Relaxed structures: Pm-3m PbTiO3(100) on F-43m ZnTe(100)

5 cells of PbTiO3(100) on 4 of ZnTe(100), with [02-1] along [01-1]; the film is strained by −2.1% and −2.1% in the plane and +4.6% along its normal. The learned potential PET-MAD placed the film on the substrate, for up to three pairs of terminations. DFT then relaxed up to 6 Å on each side of the interface, with the rest of the substrate held and the rest of the film rigid, and the same atoms of each slab alone.

The interface (75 O, 25 Pb, 24 Te, 25 Ti and 24 Zn atoms), relaxed in r2SCAN+rVV10:
173
Lattice="0 8.606 0 -8.606 0 0 0 0 50.4" pbc="T T F"
Zn -0.003 0.005 6.66
Te -4.299 1.874 6.704
Te -8.604 2.439 6.707
Zn -4.306 4.308 6.66
Te -8.602 6.177 6.704
Te -4.301 6.742 6.707
Zn -6.45 2.152 8.296
Zn -2.15 2.154 8.298
Zn -6.452 6.457 8.298
Zn -2.147 6.455 8.296
Te -6.468 0.002 9.834
Te -2.138 0 9.834
Te -6.441 4.303 9.834
Te -2.165 4.304 9.834
Zn -4.303 0 11.359
Zn 0 0 11.359
Zn -4.303 4.303 11.359
Zn 0 4.303 11.359
Te -4.303 2.151 12.88
Te 0 2.151 12.88
Te -4.303 6.455 12.88
Te 0 6.455 12.88
Zn -6.455 2.151 14.402
Zn -2.151 2.151 14.402
Zn -6.455 6.455 14.402
Zn -2.151 6.455 14.402
Te -6.455 0 15.923
Te -2.151 0 15.923
Te -6.455 4.303 15.923
Te -2.151 4.303 15.923
Zn -4.303 0 17.444
Zn 0 0 17.444
Zn -4.303 4.303 17.444
Zn 0 4.303 17.444
Te -0.051 2.134 18.843
Te -8.597 6.473 18.849
Te -4.245 2.171 19.084
Te -4.237 6.44 19.083
Zn -6.546 2.045 20.368
Zn -6.506 6.598 20.422
Zn -2.002 2.074 20.627
Zn -1.978 6.541 20.576
Te -7.168 4.295 21.754
Te -6.84 0.039 21.989
Te -1.357 4.335 22.038
Te -1.719 8.588 22.145
Zn -5.347 0.38 24.232
Zn -6.97 3.842 24.318
O -6.155 2.099 24.886
O -3.684 1.219 25.032
O -4.494 7.309 24.977
O -0.01 3.034 25.144
O -7.816 5.567 25.11
O -5.308 4.632 25.153
O -2.654 3.791 25.346
O -1.853 6.433 25.299
O -6.979 8.196 25.346
O -1.024 0.466 25.437
Ti -2.674 8.115 25.448
Ti -7.967 1.252 25.542
Ti -4.303 3 25.485
Ti -1.013 4.756 25.484
Ti -6.135 6.431 25.499
O -7.829 1.365 27.332
O -4.446 2.911 27.279
O -0.917 4.717 27.289
O -6.085 6.402 27.289
O -2.827 8.138 27.251
Pb -0.117 7.288 27.547
Pb -5.269 0.417 27.644
Pb -1.829 2.134 27.567
Pb -3.532 5.587 27.581
Pb -6.997 3.85 27.667
O -0.979 0.403 29.282
O -3.562 1.26 29.336
O -0.116 2.996 29.345
O -2.694 3.855 29.303
O -5.278 4.704 29.328
O -7.854 5.572 29.324
O -1.841 6.433 29.29
O -4.416 7.289 29.342
O -7.001 8.151 29.309
O -6.137 2.131 29.354
Ti -7.858 1.268 29.585
Ti -4.402 2.995 29.592
Ti -0.967 4.717 29.587
Ti -6.127 6.436 29.592
Ti -2.69 8.158 29.59
O -7.859 1.269 31.406
O -4.417 2.99 31.406
O -0.975 4.711 31.406
O -6.138 6.432 31.406
O -2.696 8.153 31.406
Pb -5.252 0.419 31.782
Pb -1.809 2.14 31.782
Pb -6.973 3.862 31.782
Pb -3.531 5.583 31.782
Pb -0.088 7.304 31.782
O -0.974 0.41 33.424
O -3.562 1.263 33.422
O -6.138 2.131 33.424
O -0.12 2.984 33.422
O -2.696 3.852 33.424
O -5.283 4.706 33.422
O -7.859 5.574 33.424
O -1.841 6.427 33.422
O -4.417 7.295 33.424
O -7.004 8.148 33.422
Ti -7.838 1.276 33.73
Ti -4.396 2.997 33.73
Ti -0.953 4.718 33.73
Ti -6.117 6.44 33.73
Ti -2.675 8.161 33.73
O -7.859 1.269 35.517
O -4.417 2.99 35.517
O -0.975 4.711 35.517
O -6.138 6.432 35.517
O -2.696 8.153 35.517
Pb -5.252 0.419 35.893
Pb -1.809 2.14 35.893
Pb -6.973 3.862 35.893
Pb -3.531 5.583 35.893
Pb -0.088 7.304 35.893
O -0.974 0.41 37.535
O -3.562 1.263 37.533
O -6.138 2.131 37.535
O -0.12 2.984 37.533
O -2.696 3.852 37.535
O -5.283 4.706 37.533
O -7.859 5.574 37.535
O -1.841 6.427 37.533
O -4.417 7.295 37.535
O -7.004 8.148 37.533
Ti -7.838 1.276 37.841
Ti -4.396 2.997 37.841
Ti -0.953 4.718 37.841
Ti -6.117 6.44 37.841
Ti -2.675 8.161 37.841
O -7.883 1.264 39.688
O -4.441 2.985 39.688
O -0.998 4.706 39.688
O -6.162 6.428 39.688
O -2.719 8.149 39.688
Pb -5.172 0.435 39.889
Pb -1.73 2.156 39.889
Pb -6.893 3.877 39.889
Pb -3.451 5.599 39.889
Pb -0.008 7.32 39.889
O -0.984 0.413 41.662
O -3.635 1.229 41.748
O -6.147 2.134 41.662
O -0.193 2.95 41.748
O -2.705 3.855 41.662
O -5.357 4.672 41.748
O -7.869 5.577 41.662
O -1.914 6.393 41.748
O -4.426 7.298 41.662
O -7.078 8.114 41.748
Ti -7.791 1.3 41.842
Ti -4.349 3.021 41.842
Ti -0.906 4.742 41.842
Ti -6.07 6.464 41.842
Ti -2.627 8.185 41.842
O -7.956 1.224 43.721
O -4.513 2.945 43.721
O -1.071 4.666 43.721
O -6.235 6.387 43.721
O -2.792 8.108 43.721
Pb -4.896 0.588 43.811
Pb -1.454 2.309 43.811
Pb -6.617 4.03 43.811
Pb -3.175 5.751 43.811
Pb -8.339 7.473 43.811

The strained slab of Pm-3m PbTiO3(100) alone (75 O, 25 Pb and 25 Ti atoms), relaxed in r2SCAN+rVV10:
125
Lattice="0 8.606 0 -8.606 0 0 0 0 32" pbc="T T F"
O -0.965 0.408 6.747
O -3.551 1.268 6.747
O -6.128 2.13 6.746
O -0.109 2.99 6.747
O -2.686 3.851 6.747
O -5.272 4.711 6.747
O -7.85 5.572 6.746
O -1.83 6.432 6.748
O -4.407 7.293 6.747
O -6.993 8.153 6.747
Ti -7.842 1.275 6.989
Ti -4.399 2.996 6.989
Ti -0.957 4.717 6.989
Ti -6.121 6.438 6.989
Ti -2.678 8.159 6.989
O -7.848 1.272 8.805
O -4.405 2.994 8.805
O -0.963 4.714 8.805
O -6.126 6.436 8.805
O -2.684 8.157 8.805
Pb -5.25 0.421 9.022
Pb -1.807 2.142 9.021
Pb -6.971 3.863 9.021
Pb -3.529 5.584 9.021
Pb -0.086 7.306 9.021
O -0.959 0.414 10.801
O -3.547 1.272 10.801
O -6.122 2.136 10.8
O -0.104 2.993 10.801
O -2.679 3.857 10.8
O -5.268 4.715 10.8
O -7.843 5.578 10.801
O -1.825 6.436 10.8
O -4.401 7.299 10.8
O -6.989 8.157 10.8
Ti -7.835 1.279 11.024
Ti -4.392 2.999 11.024
Ti -0.951 4.721 11.024
Ti -6.114 6.442 11.024
Ti -2.671 8.163 11.024
O -7.84 1.278 12.861
O -4.397 2.999 12.861
O -0.955 4.721 12.861
O -6.119 6.442 12.861
O -2.676 8.163 12.861
Pb -5.232 0.429 13.237
Pb -1.79 2.15 13.237
Pb -6.954 3.871 13.237
Pb -3.511 5.593 13.237
Pb -0.069 7.314 13.237
O -0.955 0.42 14.879
O -3.542 1.273 14.877
O -6.119 2.141 14.879
O -0.1 2.994 14.877
O -2.676 3.862 14.879
O -5.264 4.715 14.877
O -7.84 5.583 14.879
O -1.821 6.436 14.877
O -4.397 7.304 14.879
O -6.985 8.158 14.877
Ti -7.819 1.286 15.185
Ti -4.376 3.007 15.185
Ti -0.934 4.728 15.185
Ti -6.098 6.449 15.185
Ti -2.655 8.171 15.185
O -7.84 1.278 16.973
O -4.397 2.999 16.973
O -0.955 4.721 16.973
O -6.119 6.442 16.973
O -2.676 8.163 16.973
Pb -5.232 0.429 17.348
Pb -1.79 2.15 17.348
Pb -6.954 3.871 17.348
Pb -3.511 5.593 17.348
Pb -0.069 7.314 17.348
O -0.955 0.42 18.99
O -3.542 1.273 18.988
O -6.119 2.141 18.99
O -0.1 2.994 18.988
O -2.676 3.862 18.99
O -5.264 4.715 18.988
O -7.84 5.583 18.99
O -1.821 6.436 18.988
O -4.397 7.304 18.99
O -6.985 8.158 18.988
Ti -7.819 1.286 19.296
Ti -4.376 3.007 19.296
Ti -0.934 4.728 19.296
Ti -6.098 6.449 19.296
Ti -2.655 8.171 19.296
O -7.864 1.274 21.143
O -4.421 2.995 21.143
O -0.979 4.716 21.143
O -6.142 6.437 21.143
O -2.7 8.158 21.143
Pb -5.152 0.445 21.344
Pb -1.71 2.166 21.344
Pb -6.874 3.887 21.344
Pb -3.431 5.608 21.344
Pb -8.595 7.33 21.344
O -0.964 0.423 23.117
O -6.128 2.144 23.117
O -2.685 3.865 23.117
O -7.849 5.586 23.117
O -4.407 7.308 23.117
O -3.616 1.239 23.204
O -0.174 2.96 23.204
O -5.337 4.681 23.204
O -1.895 6.403 23.204
O -7.058 8.124 23.204
Ti -7.771 1.31 23.297
Ti -4.329 3.031 23.297
Ti -0.887 4.752 23.297
Ti -6.05 6.473 23.297
Ti -2.608 8.194 23.297
O -7.936 1.233 25.177
O -4.494 2.955 25.177
O -1.052 4.676 25.177
O -6.215 6.397 25.177
O -2.773 8.118 25.177
Pb -4.877 0.598 25.266
Pb -1.434 2.319 25.266
Pb -6.598 4.04 25.266
Pb -3.155 5.761 25.266
Pb -8.319 7.482 25.266

The interface (75 O, 25 Pb, 24 Te, 25 Ti and 24 Zn atoms), relaxed in r2SCAN+rVV10:
173
Lattice="0 8.606 0 -8.606 0 0 0 0 53.76" pbc="T T F"
Te -4.298 2.135 6.906
Te -8.601 6.438 6.906
Zn -5.872 2.158 8.832
Zn -2.727 2.161 8.838
Zn -7.03 6.464 8.838
Zn -1.569 6.461 8.832
Te -6.455 0.009 10.228
Te -2.15 0.004 10.226
Te -6.453 4.307 10.226
Te -2.152 4.312 10.228
Zn 0 0.021 11.767
Zn -8.605 4.281 11.764
Zn -4.303 4.324 11.767
Zn -4.302 8.584 11.764
Te -4.303 2.151 13.278
Te 0 2.151 13.278
Te -4.303 6.455 13.278
Te 0 6.455 13.278
Zn -6.455 2.151 14.8
Zn -2.151 2.151 14.8
Zn -6.455 6.455 14.8
Zn -2.151 6.455 14.8
Te -6.455 0 16.321
Te -2.151 0 16.321
Te -6.455 4.303 16.321
Te -2.151 4.303 16.321
Zn -4.303 0 17.842
Zn 0 0 17.842
Zn -4.303 4.303 17.842
Zn 0 4.303 17.842
Te -4.303 2.151 19.364
Te 0 2.151 19.364
Te -4.303 6.455 19.364
Te 0 6.455 19.364
Zn -6.431 2.149 20.881
Zn -2.177 2.149 20.896
Zn -6.482 6.463 20.879
Zn -2.124 6.467 20.888
Te -6.439 0.005 22.425
Te -2.181 0.002 22.449
Te -6.426 4.306 22.404
Te -2.178 4.313 22.423
Zn -8.601 0.638 23.721
Zn -8.594 3.736 23.7
Zn -4.315 5.267 23.692
Zn -4.329 7.617 23.696
Te -0.019 2.206 25.656
Te -2.421 6.961 27.005
O -3.238 5.368 27.797
O -4.033 7.755 27.791
O -0.847 6.143 27.851
O -1.645 8.525 27.905
O -5.794 4.319 28.246
O -6.748 6.959 28.226
O -5.087 1.681 28.267
O -2.46 2.655 28.296
O -7.718 0.971 28.433
O -8.421 3.621 28.425
Ti -5.173 6 28.437
Ti -3.403 1.07 28.475
Ti -1.503 4.235 28.494
Ti -8.327 7.888 28.517
Ti -6.724 2.652 28.568
O -3.321 0.839 30.24
O -4.942 6.1 30.203
O -1.645 4.489 30.255
O -8.553 7.735 30.279
O -6.688 2.668 30.355
Pb -5.859 0.081 30.695
Pb -0.702 1.762 30.69
Pb -4.175 3.542 30.696
Pb -7.638 5.205 30.689
Pb -2.454 6.951 30.746
O -7.617 0.926 32.335
O -2.451 2.649 32.339
O -8.476 3.513 32.332
O -6.746 6.954 32.349
O -1.587 0.065 32.368
O -5.026 1.779 32.366
O -5.882 4.375 32.363
O -3.309 5.239 32.374
O -0.732 6.089 32.386
O -4.165 7.81 32.368
Ti -3.304 0.929 32.693
Ti -6.745 2.647 32.679
Ti -1.595 4.365 32.692
Ti -5.038 6.094 32.698
Ti -8.468 7.8 32.688
O -3.306 0.931 34.483
O -6.748 2.653 34.483
O -1.584 4.374 34.483
O -5.027 6.095 34.483
O -8.469 7.816 34.483
Pb -5.899 0.045 34.859
Pb -0.735 1.766 34.859
Pb -4.178 3.488 34.859
Pb -7.62 5.209 34.859
Pb -2.456 6.93 34.859
O -1.579 0.077 36.499
O -7.611 0.931 36.501
O -5.021 1.798 36.499
O -2.447 2.653 36.501
O -8.464 3.519 36.499
O -5.889 4.374 36.501
O -3.3 5.24 36.499
O -0.726 6.095 36.501
O -6.743 6.961 36.499
O -4.168 7.816 36.501
Ti -3.313 0.91 36.807
Ti -6.755 2.632 36.807
Ti -1.592 4.353 36.807
Ti -5.034 6.074 36.807
Ti -8.477 7.795 36.807
O -3.306 0.931 38.594
O -6.748 2.653 38.594
O -1.584 4.374 38.594
O -5.027 6.095 38.594
O -8.469 7.816 38.594
Pb -5.899 0.045 38.97
Pb -0.735 1.766 38.97
Pb -4.178 3.488 38.97
Pb -7.62 5.209 38.97
Pb -2.456 6.93 38.97
O -1.579 0.077 40.61
O -7.611 0.931 40.612
O -5.021 1.798 40.61
O -2.447 2.653 40.612
O -8.464 3.519 40.61
O -5.889 4.374 40.612
O -3.3 5.24 40.61
O -0.726 6.095 40.612
O -6.743 6.961 40.61
O -4.168 7.816 40.612
Ti -3.313 0.91 40.918
Ti -6.755 2.632 40.918
Ti -1.592 4.353 40.918
Ti -5.034 6.074 40.918
Ti -8.477 7.795 40.918
O -3.301 0.955 42.765
O -6.743 2.676 42.765
O -1.58 4.398 42.765
O -5.022 6.119 42.765
O -8.464 7.84 42.765
Pb -0.751 1.687 42.966
Pb -4.193 3.408 42.966
Pb -7.636 5.129 42.966
Pb -2.472 6.85 42.966
Pb -5.915 8.571 42.966
O -7.614 0.941 44.739
O -2.45 2.662 44.739
O -5.892 4.383 44.739
O -0.729 6.104 44.739
O -4.171 7.825 44.739
O -1.545 0.15 44.825
O -4.988 1.871 44.825
O -8.43 3.592 44.825
O -3.266 5.314 44.825
O -6.709 7.035 44.825
Ti -3.337 0.863 44.919
Ti -6.779 2.584 44.919
Ti -1.616 4.306 44.919
Ti -5.058 6.027 44.919
Ti -8.501 7.748 44.919
O -3.261 1.028 46.798
O -6.703 2.749 46.798
O -1.539 4.47 46.798
O -4.982 6.192 46.798
O -8.424 7.913 46.798
Pb -0.904 1.411 46.888
Pb -4.346 3.132 46.888
Pb -7.788 4.853 46.888
Pb -2.625 6.574 46.888
Pb -6.067 8.296 46.888

The interface (75 O, 25 Pb, 24 Te, 25 Ti and 24 Zn atoms), relaxed in r2SCAN+rVV10:
173
Lattice="0 8.606 0 -8.606 0 0 0 0 50.4" pbc="T T F"
Zn -0.003 0.005 6.798
Te -4.299 1.874 6.842
Te -8.604 2.439 6.845
Zn -4.306 4.308 6.798
Te -8.602 6.177 6.842
Te -4.301 6.742 6.845
Zn -6.45 2.152 8.434
Zn -2.15 2.154 8.436
Zn -6.452 6.457 8.436
Zn -2.147 6.455 8.434
Te -6.468 0.002 9.972
Te -2.138 0 9.972
Te -6.441 4.303 9.972
Te -2.165 4.304 9.972
Zn -4.303 0 11.497
Zn 0 0 11.497
Zn -4.303 4.303 11.497
Zn 0 4.303 11.497
Te -4.303 2.151 13.018
Te 0 2.151 13.018
Te -4.303 6.455 13.018
Te 0 6.455 13.018
Zn -6.455 2.151 14.54
Zn -2.151 2.151 14.54
Zn -6.455 6.455 14.54
Zn -2.151 6.455 14.54
Te -6.455 0 16.061
Te -2.151 0 16.061
Te -6.455 4.303 16.061
Te -2.151 4.303 16.061
Zn -4.303 0 17.582
Zn 0 0 17.582
Zn -4.303 4.303 17.582
Zn 0 4.303 17.582
Te -4.275 2.148 19.054
Te -8.601 2.16 19.054
Te -4.242 6.463 19.098
Te -0.017 6.457 19.11
Zn -6.444 2.166 20.569
Zn -2.132 2.151 20.607
Zn -6.422 6.447 20.585
Zn -2.139 6.545 20.754
Te -6.739 0.004 22.031
Te -6.095 4.297 22.052
Te -2.059 4.275 22.153
Te -2.19 0.129 22.256
Zn -4.574 0.856 23.108
Zn -8.353 3.721 23.184
O -4.756 1.939 24.65
O -7.916 2.963 24.855
Pb -4.205 6.811 25.224
O -6.175 5.676 25.26
Pb -7.661 0.405 25.428
Pb -2.514 2.429 25.353
O -3.06 4.848 25.392
O -1.333 7.969 25.41
Pb -5.909 3.598 25.496
Pb -0.778 5.735 25.468
O -5.677 8.131 26.939
O -6.552 2.075 26.991
O -4.15 3.051 27.03
O -3.111 0.554 27.134
O -0.399 1.194 27.159
O -1.388 3.723 27.204
O -8.162 7.205 27.16
O -7.291 4.554 27.34
Ti -1.507 8.191 27.265
O -4.668 5.781 27.404
Ti -6.575 6.33 27.447
O -2.069 6.336 27.385
Ti -4.893 1.142 27.454
Ti -8.342 2.95 27.537
Ti -3.164 4.723 27.468
O -4.88 1.2 29.226
O -8.295 2.859 29.315
O -3.108 4.609 29.325
O -6.531 6.418 29.276
O -1.333 8.138 29.266
Pb -7.595 0.261 29.543
Pb -0.678 5.638 29.513
Pb -2.282 2.039 29.619
Pb -5.761 3.791 29.633
Pb -4.039 7.184 29.587
O -3.135 0.354 31.31
O -0.56 1.209 31.312
O -6.577 2.076 31.31
O -4.003 2.93 31.312
O -1.414 3.797 31.31
O -7.445 4.652 31.312
O -4.856 5.518 31.31
O -2.282 6.373 31.312
O -8.298 7.239 31.31
O -5.724 8.094 31.312
Ti -4.869 1.188 31.617
Ti -8.311 2.909 31.617
Ti -3.148 4.631 31.617
Ti -6.59 6.352 31.617
Ti -1.427 8.073 31.617
O -4.861 1.209 33.405
O -8.304 2.931 33.405
O -3.14 4.652 33.405
O -6.583 6.373 33.405
O -1.419 8.094 33.405
Pb -7.455 0.323 33.781
Pb -2.291 2.044 33.781
Pb -5.733 3.765 33.781
Pb -0.57 5.487 33.781
Pb -4.012 7.208 33.781
O -3.135 0.354 35.421
O -0.56 1.209 35.423
O -6.577 2.076 35.421
O -4.003 2.93 35.423
O -1.414 3.797 35.421
O -7.445 4.652 35.423
O -4.856 5.518 35.421
O -2.282 6.373 35.423
O -8.298 7.239 35.421
O -5.724 8.094 35.423
Ti -4.869 1.188 35.728
Ti -8.311 2.909 35.728
Ti -3.148 4.631 35.728
Ti -6.59 6.352 35.728
Ti -1.427 8.073 35.728
O -4.861 1.209 37.516
O -8.304 2.931 37.516
O -3.14 4.652 37.516
O -6.583 6.373 37.516
O -1.419 8.094 37.516
Pb -7.455 0.323 37.892
Pb -2.291 2.044 37.892
Pb -5.733 3.765 37.892
Pb -0.57 5.487 37.892
Pb -4.012 7.208 37.892
O -3.143 0.343 39.555
O -0.563 1.201 39.558
O -6.586 2.064 39.555
O -4.006 2.922 39.558
O -1.422 3.786 39.555
O -7.448 4.643 39.558
O -4.864 5.507 39.555
O -2.284 6.364 39.558
O -8.307 7.228 39.555
O -5.727 8.085 39.558
Ti -4.869 1.198 39.685
Ti -8.311 2.919 39.685
Ti -3.147 4.64 39.685
Ti -6.59 6.361 39.685
Ti -1.426 8.082 39.685
O -4.865 1.201 41.639
O -8.307 2.922 41.639
O -3.144 4.643 41.639
O -6.586 6.364 41.639
O -1.423 8.086 41.639
Pb -7.455 0.334 41.865
Pb -2.291 2.055 41.865
Pb -5.733 3.776 41.865
Pb -0.57 5.498 41.865
Pb -4.012 7.219 41.865
Ti -4.874 1.198 43.517
Ti -8.316 2.919 43.517
Ti -3.152 4.64 43.517
Ti -6.595 6.361 43.517
Ti -1.431 8.082 43.517
O -3.145 0.338 43.639
O -0.562 1.198 43.643
O -6.587 2.059 43.639
O -4.005 2.92 43.643
O -1.424 3.78 43.639
O -7.447 4.641 43.643
O -4.866 5.501 43.639
O -2.283 6.362 43.643
O -8.308 7.222 43.639
O -5.726 8.083 43.643

The strained slab of Pm-3m PbTiO3(100) alone (75 O, 25 Pb and 25 Ti atoms), relaxed in r2SCAN+rVV10:
125
Lattice="0 8.606 0 -8.606 0 0 0 0 32" pbc="T T F"
O -6.505 6.841 6.84
O -1.383 0.01 6.932
O -4.314 1.407 6.889
O -0.261 2.806 6.914
O -2.885 4.042 6.883
Pb -0.717 5.075 6.921
Pb -4.225 7.404 6.928
Pb -7.68 0.301 6.989
Pb -5.314 3.619 6.962
Pb -2.246 1.966 7.207
O -6.529 2.067 8.533
O -7.395 4.691 8.512
O -4.776 5.571 8.452
O -2.302 6.495 8.622
Ti -6.563 6.336 8.745
O -8.216 7.425 8.756
O -5.392 8.126 8.805
O -2.922 0.728 9.001
Ti -8.236 2.915 9.018
O -4.141 3.123 9.004
O -1.324 3.983 9.025
Ti -3.108 4.708 9.041
Ti -1.392 8.073 9.023
Ti -4.829 1.256 9.057
O -0.42 1.275 9.103
O -6.487 6.403 10.692
O -8.093 3.084 10.846
O -4.882 1.284 10.888
O -3.152 4.853 10.854
O -1.376 8.07 10.873
Pb -7.441 0.271 11.085
Pb -2.24 2.001 11.116
Pb -0.511 5.484 11.128
Pb -4.063 7.231 11.111
Pb -5.684 3.813 11.152
O -3.088 0.407 12.866
O -0.514 1.262 12.867
O -6.53 2.128 12.866
O -3.956 2.983 12.867
O -1.367 3.849 12.866
O -7.398 4.704 12.867
O -4.809 5.571 12.866
O -2.235 6.426 12.867
O -8.252 7.292 12.866
O -5.677 8.147 12.867
Ti -4.822 1.241 13.173
Ti -8.264 2.962 13.173
Ti -3.101 4.683 13.173
Ti -6.543 6.404 13.173
Ti -1.38 8.126 13.173
O -4.815 1.262 14.961
O -8.257 2.983 14.961
O -3.093 4.704 14.961
O -6.536 6.426 14.961
O -1.372 8.147 14.961
Pb -7.408 0.376 15.337
Pb -2.244 2.097 15.337
Pb -5.687 3.818 15.337
Pb -0.523 5.539 15.337
Pb -3.965 7.261 15.337
O -3.088 0.407 16.977
O -0.514 1.262 16.978
O -6.53 2.128 16.977
O -3.956 2.983 16.978
O -1.367 3.849 16.977
O -7.398 4.704 16.978
O -4.809 5.571 16.977
O -2.235 6.426 16.978
O -8.252 7.292 16.977
O -5.677 8.147 16.978
Ti -4.822 1.241 17.284
Ti -8.264 2.962 17.284
Ti -3.101 4.683 17.284
Ti -6.543 6.404 17.284
Ti -1.38 8.126 17.284
O -4.815 1.262 19.072
O -8.257 2.983 19.072
O -3.093 4.704 19.072
O -6.536 6.426 19.072
O -1.372 8.147 19.072
Pb -7.408 0.376 19.448
Pb -2.244 2.097 19.448
Pb -5.687 3.818 19.448
Pb -0.523 5.539 19.448
Pb -3.965 7.261 19.448
O -3.096 0.396 21.11
O -0.516 1.253 21.113
O -6.539 2.117 21.11
O -3.959 2.974 21.113
O -1.375 3.838 21.11
O -7.401 4.696 21.113
O -4.818 5.559 21.11
O -2.238 6.417 21.113
O -8.26 7.281 21.11
O -5.68 8.138 21.113
Ti -4.822 1.25 21.24
Ti -8.264 2.971 21.24
Ti -3.101 4.693 21.24
Ti -6.543 6.414 21.24
Ti -1.379 8.135 21.24
O -4.818 1.254 23.194
O -8.261 2.975 23.194
O -3.097 4.696 23.194
O -6.54 6.417 23.194
O -1.376 8.138 23.194
Pb -7.408 0.387 23.42
Pb -2.244 2.108 23.42
Pb -5.686 3.829 23.42
Pb -0.523 5.55 23.42
Pb -3.965 7.271 23.42
Ti -4.827 1.25 25.073
Ti -8.269 2.971 25.073
Ti -3.106 4.693 25.073
Ti -6.548 6.414 25.073
Ti -1.384 8.135 25.073
O -3.098 0.39 25.195
O -0.515 1.251 25.198
O -6.54 2.111 25.195
O -3.958 2.972 25.198
O -1.377 3.833 25.195
O -7.4 4.693 25.198
O -4.819 5.554 25.195
O -2.237 6.415 25.198
O -8.262 7.275 25.195
O -5.679 8.136 25.198
